Relaxed structures: Fm-3m Pt(111) on Pm-3m ScPd3(111)

4 cells of Pt(111) on 1 of ScPd3(111), with [01-1] along [10-1]; the film is strained by +0.8% and +0.8% in the plane and −0.9% along its normal. The learned potential PET-MAD placed the film on the substrate, for up to three pairs of terminations. DFT then relaxed up to 6 Å on each side of the interface, with the rest of the substrate held and the rest of the film rigid, and the same atoms of each slab alone.

The strained slab of Fm-3m Pt(111) alone (Pt24), relaxed in r2SCAN+rVV10:
24
Lattice="5.6084 0 0 -2.8042 4.857 0 0 0 25.6" pbc="T T F"
Pt 1.463 0.78 7.204
Pt 4.268 0.78 7.204
Pt 0.061 3.209 7.204
Pt 2.865 3.209 7.204
Pt 0.05 1.594 9.474
Pt 2.854 1.594 9.474
Pt -1.352 4.022 9.474
Pt 1.452 4.022 9.474
Pt -1.387 2.422 11.697
Pt 1.418 2.422 11.697
Pt -2.789 4.85 11.697
Pt 0.016 4.85 11.697
Pt 1.41 0.807 13.913
Pt 4.214 0.807 13.913
Pt 0.008 3.236 13.913
Pt 2.812 3.236 13.913
Pt 0.008 1.618 16.141
Pt 2.812 1.618 16.141
Pt -1.394 4.046 16.141
Pt 1.41 4.046 16.141
Pt 0.005 0.002 18.408
Pt 2.809 0.002 18.408
Pt -1.397 2.431 18.408
Pt 1.407 2.431 18.408
